Relaxed point defects in SiC2N4 (Pn-3m)

Each is one defect in a periodic cell, named by the atoms that it adds and removes. Nearby atoms may have rearranged, and its site needn't be the most stable one. Unless it was free, the lattice is the bulk crystal's, which may come from another functional.

B in place of one C atom (BC15N32Si8, charge +1, atomic moments summing to 1.4 μB), loosely relaxed in r2SCAN:
56
Lattice="6.6413 -6.6413 -6.6413 6.6413 6.6413 -6.6413 6.6413 -6.6413 6.6413" pbc="T T T"
C 13.33 -3.318 -9.942
N 10.534 -0.881 -9.295
N 12.663 -2.624 -9.218
Si 11.686 -1.602 -8.312
N 12.627 -0.434 -7.563
N 10.89 -2.507 -7.129
C 10.215 -3.216 -6.431
N 7.443 -5.61 -6.19
N 13.967 -5.87 -6.046
N 7.232 0.765 -6.037
N 15.992 -4.012 -5.87
N 9.334 2.532 -5.927
N 9.577 -3.921 -5.683
Si 14.962 -5.017 -5.001
Si 8.394 -4.895 -4.995
Si 8.255 1.626 -5.021
N 9.102 -6.132 -4.109
N 9.12 0.52 -4.081
N 15.854 -6.061 -4.044
N 7.409 -3.977 -3.999
N 14.009 -4.042 -4.001
N 7.364 2.626 -4.016
C 9.805 -6.843 -3.433
C 9.784 -0.191 -3.374
C 13.344 -9.919 -3.25
C 16.527 -6.775 -3.344
C 13.285 -3.367 -3.318
C 6.683 -3.291 -3.321
N 10.475 -7.588 -2.764
N 10.423 -0.935 -2.667
N 12.556 -2.698 -2.626
N 5.971 -2.605 -2.637
N 3.866 -0.849 -2.622
N 12.688 -9.211 -2.526
Si 11.574 -8.278 -1.688
Si 4.958 -1.676 -1.653
Si 11.571 -1.696 -1.703
N 12.523 -0.517 -0.963
N 12.359 -7.034 -0.874
N 5.89 -0.595 -0.776
N 10.759 -9.24 -0.58
N 4.133 -2.684 -0.59
N 10.817 -2.611 -0.513
B 13.296 -13.009 -0.265
C 6.66 -6.426 -0.161
C 13.126 -6.472 -0.127
C 6.61 0.076 -0.081
C 10.042 -9.946 0.084
C 3.4 -3.39 0.055
C 10.105 -3.304 0.174
N 7.331 -5.736 0.564
N 9.432 -4.002 0.886
Si 8.304 -4.97 1.693
N 9.115 -6.097 2.629
N 7.374 -3.983 2.684
C 9.827 -6.777 3.326

B in place of one C atom (BC15N32Si8, atomic moments summing to 0.7 μB), loosely relaxed in r2SCAN:
56
Lattice="6.6413 -6.6413 -6.6413 6.6413 6.6413 -6.6413 6.6413 -6.6413 6.6413" pbc="T T T"
C 13.338 -3.313 -9.939
N 10.522 -0.89 -9.29
N 12.67 -2.619 -9.214
Si 11.685 -1.606 -8.301
N 12.623 -0.411 -7.572
N 10.911 -2.515 -7.117
C 10.24 -3.231 -6.415
N 7.425 -5.534 -6.233
N 13.973 -5.867 -6.049
N 7.221 0.793 -6.044
N 16.011 -4.027 -5.867
N 9.352 2.526 -5.915
N 9.62 -3.939 -5.659
Si 14.959 -5.005 -4.995
Si 8.394 -4.898 -5.006
Si 8.261 1.616 -5.013
N 9.103 -6.137 -4.108
N 9.1 0.502 -4.075
N 15.837 -6.081 -4.048
N 7.407 -3.979 -4.005
N 14.007 -4.041 -3.998
N 7.374 2.634 -4.013
C 9.797 -6.854 -3.433
C 9.756 -0.222 -3.366
C 16.515 -6.789 -3.345
C 13.282 -3.359 -3.318
C 6.68 -3.295 -3.328
C 13.338 -9.923 -3.247
N 10.451 -7.628 -2.772
N 10.371 -0.987 -2.664
N 12.553 -2.685 -2.632
N 5.965 -2.609 -2.641
N 3.848 -0.858 -2.614
N 12.689 -9.207 -2.525
Si 11.571 -8.27 -1.691
Si 4.962 -1.681 -1.657
Si 11.573 -1.683 -1.702
N 12.546 -0.492 -1.003
N 12.359 -7.02 -0.884
N 5.885 -0.578 -0.785
N 10.767 -9.235 -0.571
N 4.147 -2.687 -0.583
N 10.819 -2.594 -0.501
B 13.308 -12.998 -0.277
C 6.659 -6.411 -0.162
C 13.121 -6.456 -0.133
C 6.611 0.084 -0.085
C 10.056 -9.952 0.088
C 3.415 -3.395 0.064
C 10.118 -3.297 0.182
N 7.332 -5.727 0.567
N 9.457 -4.003 0.906
Si 8.316 -4.954 1.692
N 9.098 -6.12 2.62
N 7.364 -3.99 2.683
C 9.81 -6.791 3.325

B in place of one C atom (BC35N72Si18, charge -1), relaxed in r2SCAN:
126
Lattice="0 -6.6413 -13.2826 -13.2826 0 6.6413 -6.6413 13.2826 0" pbc="T T T"
Si -4.971 1.655 -11.626
N -4.026 -5.959 -10.668
N -5.947 -4.028 -10.672
N -4.004 0.696 -10.658
N -5.956 2.601 -10.664
C -6.641 -3.328 -9.98
C -3.314 0.009 -9.95
C -6.666 3.292 -9.984
C -9.973 6.624 -9.979
N -7.333 -2.63 -9.291
N -9.278 -0.727 -9.291
N -7.381 3.969 -9.295
N -9.292 5.925 -9.278
N -2.626 -0.679 -9.245
Si -8.295 -1.664 -8.313
Si -1.65 -1.632 -8.27
Si -14.941 4.99 -8.288
Si -8.315 4.96 -8.329
N -7.296 -0.65 -7.427
N -9.281 4.003 -7.352
N -7.336 5.916 -7.37
N -9.215 -2.611 -7.313
N -2.627 -2.606 -7.319
N -14.01 -0.676 -7.322
N -15.9 4.019 -7.324
N -13.97 5.95 -7.322
C -6.642 0.06 -6.71
C -9.971 3.31 -6.653
C -6.61 6.596 -6.692
C -9.905 -3.28 -6.575
C -3.319 -3.301 -6.626
C -13.301 0.005 -6.631
C -16.599 3.329 -6.632
C -3.319 3.32 -6.639
C -13.274 6.646 -6.632
N -5.989 0.785 -6.007
N -10.661 2.619 -5.951
N -5.878 7.267 -6.016
N -12.576 -5.878 -5.85
N -12.596 0.693 -5.941
N -17.287 2.628 -5.939
N -4.009 2.651 -5.918
N -12.572 7.338 -5.944
N -10.658 9.282 -5.939
N -10.574 -3.933 -5.831
Si -11.623 1.655 -4.981
Si -4.99 1.664 -4.988
Si -11.615 8.311 -4.978
Si -11.614 -4.956 -4.949
N -5.995 9.204 -4.078
N -10.652 0.683 -4.027
N -4.07 0.658 -4.047
N -12.574 2.621 -4.008
N -5.954 2.638 -4.02
N -10.646 7.345 -4.015
N -12.59 9.264 -4.011
N -12.434 -3.893 -3.897
N -17.204 7.465 -3.92
C -3.388 -0.086 -3.378
C -6.733 9.882 -3.397
C -6.641 -3.321 -3.32
C -9.966 -0.013 -3.327
C -13.273 3.312 -3.313
C -6.649 3.328 -3.327
C -16.541 6.716 -3.266
C -9.957 6.654 -3.314
C -13.186 -3.239 -3.238
N -2.728 -0.839 -2.726
N -7.481 10.537 -2.735
N -13.927 -2.562 -2.559
N -7.334 -2.624 -2.629
N -9.277 -0.705 -2.627
N -13.968 4.002 -2.619
N -7.349 4.02 -2.632
N -15.857 5.975 -2.595
N -9.27 5.957 -2.615
Si -8.309 -1.67 -1.663
Si -14.933 4.977 -1.651
Si -8.3 4.986 -1.66
Si -8.308 11.602 -1.69
N -9.34 10.577 -0.8
N -7.354 12.541 -0.799
N -9.266 -2.641 -0.702
N -7.352 -0.697 -0.697
N -15.911 3.99 -0.719
N -9.262 4.022 -0.689
N -2.636 4.013 -0.702
N -7.327 5.949 -0.7
N -14.048 -0.623 -0.622
N -13.934 5.863 -0.637
C -10.012 9.924 -0.061
C -6.65 -0.005 -0.009
C -9.952 3.331 0.012
C -3.324 3.312 -0.009
C -6.623 6.636 -0.009
C -16.605 9.943 -0.014
C -13.315 0.048 0.053
C -13.28 6.587 0.065
N -12.588 0.727 0.73
N -5.954 0.691 0.681
N -10.642 2.638 0.711
N -4.023 2.622 0.683
N -5.914 7.318 0.682
N -17.298 9.248 0.678
N -10.704 9.254 0.675
N -12.624 7.297 0.781
Si -4.982 1.651 1.647
Si -18.274 8.274 1.631
Si -11.608 1.682 1.689
Si -11.627 8.307 1.672
N -10.631 0.716 2.637
N -17.296 7.319 2.603
N -12.591 9.27 2.65
N -12.541 2.674 2.655
N -10.649 7.364 2.65
C -9.95 0.017 3.338
C -13.257 3.35 3.343
C -16.609 6.632 3.309
C -9.963 6.639 3.321
C -13.283 9.968 3.339
N -13.967 4.041 4.024
N -15.92 5.945 4.017
N -13.976 10.668 4.03
N -15.898 12.6 4.027
Si -14.953 4.986 4.985
B -13.285 0.01 6.638

Al in place of one Si atom (AlC16N32Si7, charge -1), loosely relaxed in r2SCAN:
56
Lattice="6.6413 -6.6413 -6.6413 6.6413 6.6413 -6.6413 6.6413 -6.6413 6.6413" pbc="T T T"
C 13.192 -3.504 -9.773
N 10.952 -0.703 -9.607
N 12.403 -2.976 -9.023
Si 11.648 -1.609 -8.352
N 12.84 -0.648 -7.624
N 10.496 -2.045 -7.236
C 9.91 -2.974 -6.672
C 13.217 -6.588 -6.605
C 16.615 -3.343 -6.612
C 6.674 -0.032 -6.598
N 7.246 -5.992 -6.165
N 9.307 -3.828 -6.096
N 13.884 -5.894 -5.876
N 15.804 -3.925 -5.931
N 7.266 0.792 -5.94
N 9.17 2.77 -5.85
Al 8.36 -5.021 -5.083
Si 14.927 -4.969 -4.95
Si 8.268 1.692 -4.939
N 9.516 -6.155 -4.222
N 15.953 -5.972 -4.085
N 9.295 0.689 -4.071
N 14.028 -4.069 -3.854
N 7.363 -4.111 -3.846
N 7.331 2.561 -3.848
C 16.763 -6.655 -3.507
C 9.964 -0.134 -3.495
C 10.09 -6.728 -3.342
C 13.438 -3.279 -3.16
C 6.669 -3.448 -3.135
N 10.64 -0.973 -2.951
N 4.13 -0.775 -2.774
N 12.6 -9.275 -2.696
N 10.668 -7.298 -2.42
N 5.964 -2.797 -2.371
N 12.891 -2.484 -2.431
Si 11.572 -1.681 -1.722
Si 11.674 -8.347 -1.627
Si 4.989 -1.689 -1.638
N 10.604 -2.831 -0.937
N 10.776 -9.401 -0.653
N 5.903 -0.627 -0.694
N 12.726 -7.493 -0.613
N 3.879 -2.477 -0.64
N 12.076 -0.52 -0.638
C 6.747 -6.606 -0.152
C 9.922 -3.378 -0.106
C 13.015 0.056 -0.083
C 3.214 -3.185 0.072
N 7.308 -5.916 0.664
N 9.233 -3.932 0.718
Si 8.332 -5.01 1.64
N 9.363 -6.041 2.474
N 7.406 -4.143 2.742
C 10.057 -6.722 3.19
C 6.683 -3.386 3.345

Al in place of one Si atom (AlC16N32Si7, atomic moments summing to 0.7 μB), loosely relaxed in r2SCAN:
56
Lattice="6.6413 -6.6413 -6.6413 6.6413 6.6413 -6.6413 6.6413 -6.6413 6.6413" pbc="T T T"
N 10.933 -0.739 -9.603
N 12.384 -3.001 -8.996
Si 11.661 -1.612 -8.358
N 12.825 -0.66 -7.601
N 10.477 -2.045 -7.228
C 9.904 -2.968 -6.656
C 13.239 -6.587 -6.634
C 6.696 -0.02 -6.623
N 7.272 -5.977 -6.172
N 9.306 -3.824 -6.068
N 7.299 0.789 -5.962
N 13.904 -5.889 -5.909
N 15.799 -3.898 -5.917
N 9.124 2.834 -5.827
Al 8.345 -5 -5.051
Si 14.934 -4.973 -4.954
Si 8.262 1.706 -4.935
N 9.499 -6.126 -4.188
N 15.974 -5.995 -4.121
N 9.326 0.697 -4.111
N 7.3 -4.105 -3.858
N 14.015 -4.113 -3.836
N 7.293 2.507 -3.82
C 16.761 -6.682 -3.52
C 9.994 -0.111 -3.516
C 10.088 -6.716 -3.324
C 6.61 -3.468 -3.116
C 13.424 -3.318 -3.15
C 6.525 3.1 -3.106
N 10.68 -0.936 -2.959
N 4.149 -0.786 -2.803
N 12.574 -9.293 -2.707
N 10.678 -7.297 -2.425
N 12.87 -2.526 -2.423
N 5.903 -2.863 -2.321
Si 11.568 -1.696 -1.743
Si 11.691 -8.361 -1.62
Si 4.963 -1.676 -1.626
N 10.582 -2.767 -0.906
N 5.933 -0.633 -0.726
N 12.127 -0.51 -0.675
N 10.764 -9.369 -0.644
N 12.744 -7.471 -0.65
N 3.834 -2.403 -0.605
C 6.75 -6.616 -0.141
C 9.9 -3.339 -0.09
C 13.05 0.065 -0.106
C 9.964 -9.957 0.039
C 3.173 -3.124 0.097
N 7.334 -5.927 0.657
N 9.207 -3.908 0.717
Si 8.334 -5.008 1.646
N 9.387 -6.026 2.465
N 7.386 -4.174 2.754
C 10.075 -6.721 3.172
C 6.662 -3.408 3.343

Al in place of one Si atom (AlC16N32Si7, charge +1), loosely relaxed in r2SCAN:
56
Lattice="6.6413 -6.6413 -6.6413 6.6413 6.6413 -6.6413 6.6413 -6.6413 6.6413" pbc="T T T"
C 13.482 -3.026 -10.126
N 12.81 -2.299 -9.438
N 10.611 -0.655 -9.23
Si 11.695 -1.617 -8.369
N 10.88 -2.835 -7.576
N 12.515 -0.655 -7.252
C 16.786 -3.653 -6.757
C 10.148 -3.471 -6.831
C 10.12 3.042 -6.805
C 6.516 -0.012 -6.484
C 13.184 0.039 -6.528
C 13.066 -6.615 -6.441
N 16.025 -4.335 -6.114
N 9.45 -4.141 -6.124
N 9.426 2.334 -6.117
N 7.138 -6.035 -5.91
N 13.793 -5.905 -5.789
N 7.176 0.768 -5.842
Al 8.289 -4.966 -4.973
Si 14.932 -4.957 -4.992
Si 8.318 1.698 -5.02
N 14.16 -3.69 -4.199
N 7.547 2.945 -4.203
N 7.331 -3.725 -4.033
N 15.748 -5.906 -3.865
N 9.121 0.711 -3.915
N 9.211 -6.012 -3.789
C 13.389 -3.073 -3.501
C 13.465 -9.7 -3.417
C 6.713 -2.946 -3.364
C 16.515 -6.602 -3.243
C 9.777 -0.052 -3.248
C 9.871 -6.741 -3.1
C 3.139 0.019 -3.138
N 12.65 -2.388 -2.836
N 12.803 -9 -2.689
N 6.121 -2.091 -2.711
N 10.399 -0.815 -2.55
N 10.505 -7.487 -2.371
N 3.764 -0.716 -2.414
Si 11.546 -1.75 -1.736
Si 11.677 -8.394 -1.594
Si 4.94 -1.626 -1.61
N 4.209 -2.963 -0.888
N 10.761 -3.015 -0.942
N 10.938 -9.681 -0.791
N 12.314 -0.791 -0.596
N 12.458 -7.427 -0.452
N 5.66 -0.683 -0.408
C 10.073 -3.639 -0.169
C 13.069 -0.088 0.058
N 9.418 -4.331 0.572
N 7.175 -5.904 0.87
Si 8.305 -4.949 1.675
N 7.52 -3.689 2.463
N 9.114 -5.892 2.811

Ti in place of one Si atom (C16N32Si7Ti), relaxed in r2SCAN:
56
Lattice="6.6413 -6.6413 -6.6413 6.6413 6.6413 -6.6413 6.6413 -6.6413 6.6413" pbc="T T T"
C 13.423 -3.154 -9.963
C 10.113 0.188 -9.928
N 12.874 -2.307 -9.299
N 10.965 -0.336 -9.249
Si 11.698 -1.56 -8.352
N 10.538 -2.697 -7.873
N 12.417 -0.896 -6.98
C 9.98 -3.254 -6.949
C 13.169 -0.144 -6.4
N 14.173 -6.074 -6.057
N 9.395 -3.836 -6.061
N 7.339 -6.101 -5.989
N 7.293 0.807 -6.005
N 15.903 -3.956 -5.904
N 9.298 2.671 -5.926
Si 14.955 -5.018 -5.012
Si 8.292 1.7 -4.994
Ti 8.348 -4.932 -4.93
N 13.795 -4.16 -4.152
N 9.214 0.635 -4.08
N 15.917 -5.9 -3.953
N 7.352 2.656 -3.981
N 7.172 -3.868 -3.9
N 9.467 -5.951 -3.795
C 13.142 -3.436 -3.443
C 9.927 -0.018 -3.362
C 6.294 -3.276 -3.31
C 13.433 -9.95 -3.181
C 10.032 -6.865 -3.233
C 3.36 0.195 -3.155
N 10.571 -7.812 -2.696
N 5.378 -2.711 -2.748
N 12.468 -2.721 -2.746
N 10.644 -0.665 -2.64
N 12.877 -9.291 -2.336
N 4.045 -0.325 -2.305
Si 11.553 -1.746 -1.735
Si 11.708 -8.355 -1.566
Si 4.932 -1.564 -1.583
N 6.327 -0.921 -0.884
N 12.441 -7.023 -0.838
N 10.546 -2.686 -0.78
N 12.591 -0.874 -0.735
N 10.945 -9.288 -0.391
N 3.991 -2.293 -0.393
C 13.199 -6.451 -0.089
C 9.855 -3.411 -0.111
C 6.901 -0.16 -0.136
C 13.278 -0.165 -0.047
C 3.322 -3.141 0.15
C 10.097 -9.948 0.16
N 9.153 -4.141 0.543
N 7.255 -6.067 0.876
Si 8.28 -5.011 1.683
N 7.371 -3.959 2.627
N 9.329 -5.896 2.653

Ti in place of one Si atom (C16N32Si7Ti, charge -1, atomic moments summing to 0.8 μB), loosely relaxed in r2SCAN:
56
Lattice="6.6413 -6.6413 -6.6413 6.6413 6.6413 -6.6413 6.6413 -6.6413 6.6413" pbc="T T T"
C 13.456 -3.097 -9.97
C 10.144 0.237 -9.932
N 12.93 -2.227 -9.321
N 11.022 -0.264 -9.27
Si 11.714 -1.529 -8.373
N 10.569 -2.682 -7.985
C 10.022 -3.281 -7.055
N 12.421 -0.889 -6.975
C 13.158 -0.158 -6.357
N 9.457 -3.888 -6.189
N 7.235 -6.124 -6.053
N 14.271 -6.111 -6.087
N 7.275 0.885 -6.022
N 15.907 -3.925 -5.893
N 9.317 2.697 -5.915
Si 14.968 -5.016 -5.026
Si 8.291 1.738 -4.999
Ti 8.341 -4.947 -4.948
N 13.758 -4.206 -4.198
N 9.182 0.637 -4.108
N 7.365 2.683 -3.97
N 15.916 -5.87 -3.935
N 9.496 -6.034 -3.775
N 7.1 -3.878 -3.843
C 13.078 -3.491 -3.501
C 9.883 -0.043 -3.401
C 6.227 -3.288 -3.27
C 10.052 -6.938 -3.215
C 13.467 -9.958 -3.133
C 3.36 0.233 -3.126
N 12.369 -2.792 -2.828
N 10.584 -7.915 -2.677
N 5.289 -2.708 -2.715
N 10.585 -0.718 -2.696
N 12.938 -9.318 -2.258
N 4.031 -0.269 -2.256
Si 11.513 -1.787 -1.779
Si 4.925 -1.542 -1.574
Si 11.728 -8.367 -1.547
N 10.47 -2.746 -0.866
N 6.333 -0.914 -0.877
N 12.458 -7.023 -0.822
N 12.561 -0.983 -0.79
N 11.019 -9.306 -0.327
N 3.98 -2.221 -0.344
C 9.801 -3.457 -0.164
C 13.2 -6.419 -0.086
C 6.945 -0.172 -0.145
C 13.213 -0.209 -0.1
C 10.139 -9.944 0.196
C 3.324 -3.088 0.178
N 9.111 -4.178 0.515
N 7.224 -6.108 0.972
Si 8.268 -5.014 1.697
N 7.382 -3.942 2.64
N 9.348 -5.872 2.654

Ti in place of one Si atom (C16N32Si7Ti, charge -2), loosely relaxed in r2SCAN:
56
Lattice="6.6413 -6.6413 -6.6413 6.6413 6.6413 -6.6413 6.6413 -6.6413 6.6413" pbc="T T T"
C 13.434 -2.994 -10.024
C 10.128 0.204 -9.918
N 12.861 -2.267 -9.254
N 10.905 -0.334 -9.171
Si 11.67 -1.56 -8.272
N 10.59 -2.673 -7.741
C 9.923 -3.374 -6.962
N 12.476 -0.783 -6.997
C 9.713 3.312 -6.871
C 16.758 -3.669 -6.81
C 13.018 -6.626 -6.327
N 15.878 -4.32 -6.289
N 9.257 -4.081 -6.262
C 13.167 -0.106 -6.284
N 9.047 2.467 -6.307
C 6.688 -0.236 -6.234
N 7.004 -6.417 -5.921
N 13.829 -6.03 -5.657
N 7.203 0.589 -5.513
Si 14.991 -4.995 -5.027
Si 8.269 1.777 -4.982
Ti 8.209 -5.156 -4.942
N 7.393 2.952 -4.168
N 14.256 -3.769 -4.14
N 15.999 -5.871 -4.014
N 9.406 1.121 -3.929
N 9.449 -6.199 -3.769
N 7.137 -3.896 -3.817
C 13.341 -3.2 -3.582
C 13.613 -9.807 -3.382
C 9.986 0.221 -3.355
C 3.408 0.323 -3.328
C 6.547 -3.091 -3.155
C 10.186 -6.805 -3.045
N 12.464 -2.576 -3.045
N 10.602 -0.618 -2.756
N 13.009 -9.256 -2.502
N 5.979 -2.226 -2.466
N 3.929 -0.364 -2.491
N 10.961 -7.385 -2.268
Si 11.434 -1.832 -1.913
Si 4.83 -1.471 -1.571
Si 11.894 -8.477 -1.484
N 10.299 -3.005 -1.438
N 3.71 -2.53 -0.86
N 10.984 -9.709 -0.745
C 9.676 -3.65 -0.632
N 12.224 -1.276 -0.583
N 12.794 -7.73 -0.252
N 5.54 -0.599 -0.295
N 9.01 -4.341 0.106
C 12.958 -0.497 0.053
N 7.183 -6.113 1.159
Si 8.335 -4.937 1.526
N 7.606 -3.664 2.352
N 9.562 -5.596 2.468

V in place of one Si atom (C16N32Si7V, charge +1), loosely relaxed in r2SCAN:
56
Lattice="6.6413 -6.6413 -6.6413 6.6413 6.6413 -6.6413 6.6413 -6.6413 6.6413" pbc="T T T"
C 13.2 -3.47 -9.767
N 10.932 -0.683 -9.591
N 12.41 -2.947 -9.01
Si 11.675 -1.574 -8.384
N 12.776 -0.625 -7.557
N 10.483 -2.133 -7.281
C 9.885 -2.973 -6.67
C 13.223 -6.614 -6.632
C 16.561 -3.32 -6.612
C 6.626 0.062 -6.596
N 7.263 -5.948 -6.122
N 15.764 -3.936 -5.954
N 9.246 -3.797 -6.029
N 7.273 0.848 -5.956
N 13.842 -5.9 -5.89
N 9.156 2.845 -5.843
V 8.379 -5.032 -5.066
Si 14.896 -4.982 -4.963
Si 8.268 1.743 -4.94
N 9.547 -6.144 -4.287
N 15.954 -5.993 -4.14
N 9.302 0.714 -4.106
N 13.99 -4.106 -3.854
N 7.435 -4.213 -3.802
N 7.339 2.609 -3.844
C 16.748 -6.654 -3.525
C 9.951 -0.08 -3.48
C 10.137 -6.781 -3.417
C 13.358 -10.04 -3.215
C 13.38 -3.314 -3.186
C 6.715 -3.478 -3.132
N 10.61 -0.899 -2.884
N 4.164 -0.836 -2.835
N 12.68 -9.291 -2.556
N 10.709 -7.399 -2.573
N 6.023 -2.779 -2.464
N 12.802 -2.518 -2.483
Si 11.529 -1.716 -1.751
Si 4.983 -1.682 -1.653
Si 11.702 -8.372 -1.566
N 10.575 -2.772 -0.875
N 3.952 -2.6 -0.718
N 5.95 -0.684 -0.733
N 12.222 -0.578 -0.671
N 10.71 -9.338 -0.635
N 12.611 -7.359 -0.601
C 6.727 -6.595 -0.105
C 9.91 -3.359 -0.055
C 13.066 0.039 -0.089
C 3.239 -3.21 0.039
N 7.33 -5.915 0.683
N 9.24 -3.944 0.754
Si 8.332 -5.012 1.684
N 9.352 -6.037 2.534
N 7.398 -4.152 2.782
C 10.069 -6.748 3.185

V in place of one Si atom (C16N32Si7V, charge -1, atomic moments summing to 1.7 μB), loosely relaxed in r2SCAN:
56
Lattice="6.6413 -6.6413 -6.6413 6.6413 6.6413 -6.6413 6.6413 -6.6413 6.6413" pbc="T T T"
C 13.455 -3.339 -9.847
N 10.844 -0.762 -9.642
N 12.686 -2.718 -9.155
Si 11.731 -1.527 -8.421
N 12.749 -0.368 -7.727
N 10.73 -2.168 -7.259
C 19.495 -6.485 -6.786
C 16.611 -3.511 -6.677
C 10.064 -3.05 -6.723
C 10.092 3.136 -6.647
C 12.828 -6.429 -6.368
N 15.752 -4.183 -6.153
N 9.403 -3.881 -6.165
N 6.971 -5.859 -6.1
N 7.128 0.917 -5.937
N 9.393 2.481 -5.913
N 13.509 -5.703 -5.68
Si 14.867 -5 -4.974
V 8.266 -4.928 -5.045
Si 8.317 1.605 -4.959
N 15.829 -6.19 -4.271
N 9.14 0.396 -4.13
N 9.302 -6.166 -4.028
N 7.36 -3.731 -3.866
N 7.605 2.663 -3.859
N 14.358 -3.912 -3.787
C 16.658 -6.776 -3.613
C 9.83 -0.398 -3.54
C 9.944 -6.839 -3.268
C 13.401 -9.962 -3.247
C 13.582 -3.223 -3.162
C 6.798 -2.956 -3.145
N 10.5 -1.238 -2.984
N 12.753 -9.253 -2.519
N 10.575 -7.542 -2.489
N 12.883 -2.503 -2.493
N 3.804 -0.867 -2.535
N 6.283 -2.119 -2.399
Si 11.559 -1.739 -1.76
Si 11.648 -8.399 -1.566
Si 4.954 -1.608 -1.538
N 4.179 -2.895 -0.752
N 10.763 -2.905 -0.821
N 12.025 -0.43 -0.842
N 10.826 -9.502 -0.58
N 12.531 -7.372 -0.552
N 5.438 -0.478 -0.372
C 6.743 -6.384 -0.274
C 10.13 -3.471 0.034
C 13.167 -6.566 0.076
N 7.38 -5.715 0.504
N 9.537 -4.06 0.91
Si 8.36 -4.998 1.668
N 9.096 -6.195 2.597
N 7.425 -4.015 2.662
C 9.791 -6.828 3.358

V in place of one Si atom (C16N32Si7V, atomic moments summing to 0.9 μB), loosely relaxed in r2SCAN:
56
Lattice="6.6413 -6.6413 -6.6413 6.6413 6.6413 -6.6413 6.6413 -6.6413 6.6413" pbc="T T T"
C 13.514 -3.26 -9.822
N 11.021 -0.565 -9.582
N 12.835 -2.574 -9.099
Si 11.689 -1.56 -8.399
N 10.466 -2.483 -7.692
N 12.429 -0.613 -7.222
C 9.876 -3.22 -6.932
C 16.547 -3.35 -6.676
C 10.025 3.192 -6.714
C 19.54 -6.638 -6.61
C 13.111 0.071 -6.501
C 12.972 -6.508 -6.409
N 9.249 -3.958 -6.202
N 15.719 -4.02 -6.108
N 7.03 -5.971 -5.956
N 9.316 2.545 -5.985
N 7.084 0.942 -5.918
N 13.699 -5.832 -5.725
V 8.28 -4.989 -5.027
Si 14.922 -4.965 -4.964
Si 8.293 1.658 -4.989
N 16.009 -6.035 -4.252
N 9.166 0.459 -4.194
N 9.349 -6.175 -4.112
N 7.596 2.695 -3.861
N 14.244 -3.98 -3.778
N 7.474 -3.838 -3.837
C 16.819 -6.616 -3.574
C 10.053 -6.909 -3.451
C 9.917 -0.227 -3.546
C 13.537 -9.955 -3.078
C 13.519 -3.263 -3.133
C 6.867 -3.077 -3.114
N 10.668 -0.95 -2.937
N 10.765 -7.663 -2.826
N 4.006 -0.81 -2.671
N 12.857 -2.527 -2.441
N 6.314 -2.295 -2.367
N 12.905 -9.307 -2.277
Si 11.535 -1.753 -1.738
Si 11.691 -8.359 -1.6
Si 4.99 -1.613 -1.568
N 10.55 -2.895 -0.991
N 4.106 -2.839 -0.824
N 12.377 -7.138 -0.666
N 10.718 -9.32 -0.621
N 12.075 -0.637 -0.59
N 5.545 -0.52 -0.414
C 9.871 -3.489 -0.189
C 13.078 -6.444 0.029
N 9.181 -4.107 0.582
N 7.107 -5.88 0.9
Si 8.299 -5 1.7
N 9.326 -6.053 2.515
N 7.574 -3.952 2.798
C 9.984 -6.739 3.258

V in place of one Si atom (C16N32Si7V, charge -2, atomic moments summing to 0.9 μB), loosely relaxed in r2SCAN:
56
Lattice="6.6413 -6.6413 -6.6413 6.6413 6.6413 -6.6413 6.6413 -6.6413 6.6413" pbc="T T T"
C 13.484 -3.103 -9.939
C 10.172 0.253 -9.919
N 12.936 -2.246 -9.294
N 11.06 -0.276 -9.298
Si 11.7 -1.547 -8.359
N 10.547 -2.649 -7.954
C 9.969 -3.234 -7.013
N 12.445 -0.839 -7.003
C 13.159 -0.129 -6.338
N 9.392 -3.83 -6.156
N 14.335 -6.11 -6.103
N 7.229 0.975 -6.068
N 7.236 -6.151 -6.038
N 9.364 2.678 -5.865
N 15.939 -3.903 -5.847
V 8.327 -4.957 -4.954
Si 14.989 -5.008 -5.01
Si 8.287 1.726 -4.997
N 13.725 -4.214 -4.245
N 9.129 0.539 -4.161
N 9.424 -6.151 -3.853
N 15.924 -5.829 -3.878
N 7.107 -3.84 -3.903
N 7.413 2.674 -3.922
C 13.052 -3.498 -3.537
C 9.855 -0.111 -3.443
C 9.999 -7.01 -3.258
C 6.261 -3.247 -3.306
C 13.509 -9.929 -3.106
C 3.382 0.249 -3.114
N 12.348 -2.802 -2.858
N 10.559 -7.971 -2.679
N 5.299 -2.687 -2.732
N 10.573 -0.759 -2.73
N 12.967 -9.292 -2.238
N 4.002 -0.286 -2.227
Si 11.522 -1.792 -1.771
Si 11.71 -8.363 -1.563
Si 4.929 -1.562 -1.584
N 10.452 -2.778 -0.899
N 12.443 -7.01 -0.832
N 12.546 -0.998 -0.79
N 6.301 -0.867 -0.85
N 11.048 -9.294 -0.301
N 4.006 -2.249 -0.333
C 9.77 -3.486 -0.209
C 13.173 -6.374 -0.112
C 13.22 -0.227 -0.088
C 6.958 -0.147 -0.138
C 10.171 -9.928 0.229
C 3.356 -3.105 0.209
N 9.06 -4.208 0.455
N 7.199 -6.103 1.047
Si 8.285 -5.003 1.714
N 9.424 -5.824 2.645
N 7.442 -3.908 2.67
